Relaxed surfaces of CuTiO3 (P-1)

Miller indices refer to the conventional cell with roughly a = 5.4 Å, b = 5.6 Å, c = 5.5 Å, alpha = 54.0°, beta = 55.5°, gamma = 56.2°. A slab's termination, or an adsorbate's site, needn't be the most stable one. Unless it was free, the lattice is the bulk crystal's, which may come from another functional.

A (111) slab (16 Cu, 48 O and 16 Ti atoms), relaxed in r2SCAN+U:
80
Lattice="-4.8756 8.5022 0 -5.693 -8.5022 0 0 0 23.6292" pbc="T T F"
Cu -4.015 -0.036 8.238
O -5.029 -3.976 8.348
O -5.233 -1.392 8.331
O -2.189 0.253 8.348
O -2.408 2.839 8.346
O -7.676 2.857 8.331
Cu -6.449 4.208 8.264
O -4.622 4.504 8.345
Cu -6.853 -4.318 8.362
Cu -9.29 -0.069 8.394
O -7.464 0.271 8.35
O -4.847 7.09 8.352
O -5.423 -6.94 8.467
O -7.858 -2.694 8.469
O -2.577 -2.697 8.472
O -5.015 1.551 8.471
Ti -4.422 -5.543 9.196
Ti -6.855 -1.299 9.198
Ti -1.587 -1.308 9.233
Ti -4.021 2.939 9.23
Ti -4.229 -2.677 9.607
Ti -6.675 1.568 9.605
Ti -1.384 1.561 9.575
Ti -3.826 5.807 9.574
O -6.205 -5.404 10.296
O -8.644 -1.148 10.287
O -5.77 3.065 10.337
O -3.325 -1.196 10.355
O -3.71 -4.163 10.584
O -5.972 -2.487 10.618
O -6.147 0.089 10.585
O -0.859 0.099 10.595
O -8.412 1.762 10.617
O -3.12 1.754 10.629
O -3.296 4.346 10.591
O -5.555 6.004 10.63
Cu -6.643 -4.065 11.582
Cu -9.08 0.188 11.582
Cu -3.774 0.18 11.597
Cu -6.214 4.429 11.593
Cu -3.929 -5.422 12.039
Cu -6.362 -1.17 12.041
Cu -3.504 3.074 12.05
Cu -1.062 -1.179 12.05
O -6.846 -5.341 13.041
O -7.024 -2.747 13.003
O -9.28 -1.087 13.039
O -9.46 1.505 13.006
O -4.169 1.498 13.02
O -6.438 3.167 13.049
O -6.61 5.748 13.014
O -3.998 -1.078 13.052
O -4.373 -4.057 13.296
O -6.812 0.2 13.288
O -1.499 0.156 13.345
O -3.949 4.424 13.322
Ti -8.76 -2.557 14.048
Ti -3.471 -2.562 14.03
Ti -5.912 1.688 14.03
Ti -6.316 -6.804 14.057
Ti -6.123 -3.936 14.402
Ti -8.554 0.312 14.404
Ti -3.288 0.305 14.436
Ti -5.719 4.555 14.432
O -5.131 -2.544 15.16
O -7.563 1.702 15.165
O -2.283 1.701 15.166
O -4.721 5.949 15.165
O -5.52 -5.497 15.287
O -7.739 -3.836 15.285
O -7.954 -1.25 15.284
O -2.679 -1.265 15.286
Cu -0.853 -0.925 15.253
O -10.172 0.418 15.284
O -4.906 0.403 15.307
O -5.111 2.99 15.286
Cu -3.286 3.319 15.301
O -7.344 4.654 15.298
Cu -3.692 -5.202 15.362
Cu -6.129 -0.953 15.388

A (111) slab with H2O added as an adsorbate (16 Cu, 2 H, 49 O and 16 Ti atoms), relaxed in r2SCAN+U with the first 24 atoms held:
83
Lattice="-4.8756 8.5022 0 -5.693 -8.5022 0 0 0 23.6292" pbc="T T F"
Cu -6.85 -4.294 7.029
Cu -9.286 -0.046 7.042
Cu -4.001 -0.044 7.036
Cu -6.439 4.207 7.035
O -5.023 -3.987 7.103
O -5.228 -1.4 7.094
O -7.459 0.264 7.102
O -2.174 0.263 7.104
O -7.667 2.852 7.095
O -2.382 2.851 7.094
O -4.613 4.514 7.103
O -4.821 7.101 7.096
O -5.41 -6.943 7.223
O -7.846 -2.693 7.224
O -2.562 -2.693 7.225
O -5.001 1.558 7.223
Ti -4.416 -5.548 7.97
Ti -6.85 -1.296 7.969
Ti -1.568 -1.297 7.972
Ti -4.005 2.953 7.97
Ti -4.219 -2.679 8.354
Ti -6.658 1.573 8.354
Ti -1.372 1.573 8.355
Ti -3.811 5.822 8.353
O -6.167 -5.436 9.095
O -8.606 -1.178 9.076
O -3.322 -1.18 9.086
O -5.76 3.07 9.086
O -6.132 0.092 9.344
O -0.834 0.089 9.331
O -3.695 -4.155 9.351
O -5.957 -2.496 9.378
O -8.394 1.76 9.377
O -3.11 1.758 9.373
O -3.287 4.347 9.353
O -5.544 6.01 9.381
Cu -6.637 -4.071 10.346
Cu -9.071 0.177 10.325
Cu -3.792 0.182 10.334
Cu -6.233 4.437 10.334
Cu -3.903 -5.429 10.805
Cu -6.352 -1.181 10.804
Cu -1.085 -1.163 10.799
Cu -3.508 3.07 10.798
O -4.193 1.508 11.748
O -6.859 -5.33 11.811
O -7.029 -2.753 11.766
O -9.283 -1.094 11.773
O -4.022 -1.098 11.79
O -9.47 1.494 11.751
O -6.455 3.177 11.794
O -6.628 5.754 11.752
O -1.596 0.264 11.96
O -4.335 -4.122 12.132
O -6.807 0.165 12.079
O -3.929 4.387 12.139
Ti -6.333 -6.855 12.759
Ti -8.758 -2.52 12.812
Ti -3.48 -2.527 12.833
Ti -5.915 1.702 12.807
Ti -3.262 0.298 13.137
Ti -6.151 -3.96 13.194
Ti -8.579 0.329 13.16
Ti -5.756 4.586 13.165
Cu -3.725 -5.168 13.922
O -5.146 -2.548 13.916
O -7.58 1.698 13.917
Cu -3.311 3.319 13.857
O -4.768 6.006 13.893
O -5.549 -5.527 14.046
O -7.984 -1.245 14.047
O -2.654 -1.231 14.008
Cu -6.148 -0.923 14.004
O -10.21 0.384 13.997
O -4.9 0.417 14.016
O -2.282 1.668 13.982
O -5.145 3.006 14.026
O -7.762 -3.827 14.051
O -7.343 4.682 14.063
Cu -0.787 -1.013 14.606
H -1.827 0.915 15.478
O -1.361 0.248 16.048
H -0.552 0.711 16.306

A (111) slab with H2O added as an adsorbate (16 Cu, 2 H, 49 O and 16 Ti atoms), relaxed in r2SCAN+U with the first 24 atoms held:
83
Lattice="-4.8756 8.5022 0 -5.693 -8.5022 0 0 0 23.6292" pbc="T T F"
Cu -6.85 -4.294 7.029
Cu -9.286 -0.046 7.042
Cu -4.001 -0.044 7.036
Cu -6.439 4.207 7.035
O -5.023 -3.987 7.103
O -5.228 -1.4 7.094
O -7.459 0.264 7.102
O -2.174 0.263 7.104
O -7.667 2.852 7.095
O -2.382 2.851 7.094
O -4.613 4.514 7.103
O -4.821 7.101 7.096
O -5.41 -6.943 7.223
O -7.846 -2.693 7.224
O -2.562 -2.693 7.225
O -5.001 1.558 7.223
Ti -4.416 -5.548 7.97
Ti -6.85 -1.296 7.969
Ti -1.568 -1.297 7.972
Ti -4.005 2.953 7.97
Ti -4.219 -2.679 8.354
Ti -6.658 1.573 8.354
Ti -1.372 1.573 8.355
Ti -3.811 5.822 8.353
O -6.167 -5.436 9.095
O -8.605 -1.178 9.076
O -3.322 -1.181 9.085
O -5.76 3.07 9.086
O -6.129 0.091 9.339
O -0.834 0.089 9.331
O -3.696 -4.155 9.352
O -5.956 -2.496 9.378
O -8.394 1.76 9.377
O -3.11 1.759 9.374
O -3.288 4.347 9.353
O -5.544 6.01 9.381
Cu -6.635 -4.071 10.347
Cu -9.069 0.177 10.326
Cu -3.789 0.181 10.334
Cu -6.23 4.437 10.336
Cu -3.901 -5.429 10.805
Cu -6.356 -1.177 10.8
Cu -1.082 -1.163 10.8
Cu -3.502 3.07 10.801
O -6.854 -5.329 11.814
O -7.025 -2.751 11.767
O -9.279 -1.099 11.774
O -4.015 -1.099 11.79
O -9.47 1.495 11.75
O -4.189 1.506 11.751
O -6.449 3.179 11.798
O -6.622 5.754 11.755
O -6.824 0.191 12.043
O -1.595 0.264 11.961
O -4.326 -4.126 12.141
O -3.919 4.386 12.142
Ti -6.325 -6.861 12.762
Ti -8.754 -2.52 12.816
Ti -3.466 -2.525 12.828
Ti -5.917 1.688 12.795
Ti -3.26 0.298 13.14
Ti -6.15 -3.963 13.191
Ti -8.563 0.326 13.153
Ti -5.748 4.572 13.172
Cu -3.722 -5.168 13.912
O -5.143 -2.543 13.912
O -7.572 1.693 13.921
Cu -3.304 3.317 13.86
O -4.763 6.002 13.896
O -5.546 -5.528 14.047
O -2.65 -1.23 14.009
O -10.203 0.382 13.989
O -4.902 0.408 14.021
O -2.278 1.665 13.986
O -5.136 2.997 14.024
O -7.755 -3.825 14.056
O -7.972 -1.24 14.052
Cu -6.134 -0.94 14.091
O -7.337 4.681 14.064
Cu -0.778 -1.014 14.605
H -1.825 0.912 15.477
O -1.347 0.251 16.046
H -0.541 0.725 16.29

A (111) slab (16 Cu, 48 O and 16 Ti atoms), relaxed in r2SCAN+U with the first 24 atoms held:
80
Lattice="-4.8756 8.5022 0 -5.693 -8.5022 0 0 0 23.6292" pbc="T T F"
Cu -6.85 -4.294 7.029
Cu -9.286 -0.046 7.042
Cu -4.001 -0.044 7.036
Cu -6.439 4.207 7.035
O -5.023 -3.987 7.103
O -5.228 -1.4 7.094
O -7.459 0.264 7.102
O -2.174 0.263 7.104
O -7.667 2.852 7.095
O -2.382 2.851 7.094
O -4.613 4.514 7.103
O -4.821 7.101 7.096
O -5.41 -6.943 7.223
O -7.846 -2.693 7.224
O -2.562 -2.693 7.225
O -5.001 1.558 7.223
Ti -4.416 -5.548 7.97
Ti -6.85 -1.296 7.969
Ti -1.568 -1.297 7.972
Ti -4.005 2.953 7.97
Ti -4.219 -2.679 8.354
Ti -6.658 1.573 8.354
Ti -1.372 1.573 8.355
Ti -3.811 5.822 8.353
O -6.166 -5.434 9.091
O -8.606 -1.179 9.083
O -3.321 -1.182 9.088
O -5.758 3.069 9.088
O -3.69 -4.158 9.343
O -6.126 0.092 9.339
O -0.842 0.092 9.341
O -3.281 4.344 9.343
O -5.955 -2.493 9.378
O -8.393 1.758 9.378
O -3.108 1.758 9.378
O -5.545 6.008 9.38
Cu -6.638 -4.068 10.336
Cu -9.076 0.182 10.334
Cu -3.79 0.182 10.336
Cu -6.228 4.434 10.336
Cu -3.919 -5.427 10.8
Cu -6.359 -1.173 10.798
Cu -1.074 -1.173 10.8
Cu -3.509 3.075 10.801
O -6.867 -5.332 11.796
O -7.039 -2.748 11.756
O -9.306 -1.087 11.791
O -4.022 -1.087 11.793
O -9.479 1.501 11.756
O -4.195 1.501 11.757
O -6.458 3.17 11.796
O -6.63 5.753 11.758
O -6.834 0.196 12.039
O -1.55 0.194 12.042
O -4.38 -4.071 12.063
O -3.97 4.43 12.065
Ti -6.34 -6.818 12.781
Ti -8.771 -2.558 12.785
Ti -3.488 -2.558 12.785
Ti -5.932 1.684 12.781
Ti -6.145 -3.947 13.166
Ti -8.579 0.31 13.163
Ti -3.296 0.31 13.165
Ti -5.736 4.555 13.168
O -5.148 -2.548 13.911
O -7.587 1.701 13.911
O -2.302 1.701 13.912
O -4.739 5.954 13.911
O -5.538 -5.509 14.033
O -7.762 -3.838 14.044
O -7.973 -1.251 14.033
O -2.689 -1.252 14.033
O -10.206 0.406 14.037
O -4.923 0.405 14.039
O -5.129 2.992 14.032
O -7.354 4.663 14.045
Cu -3.714 -5.189 14.074
Cu -6.146 -0.952 14.117
Cu -0.861 -0.95 14.11
Cu -3.304 3.314 14.068
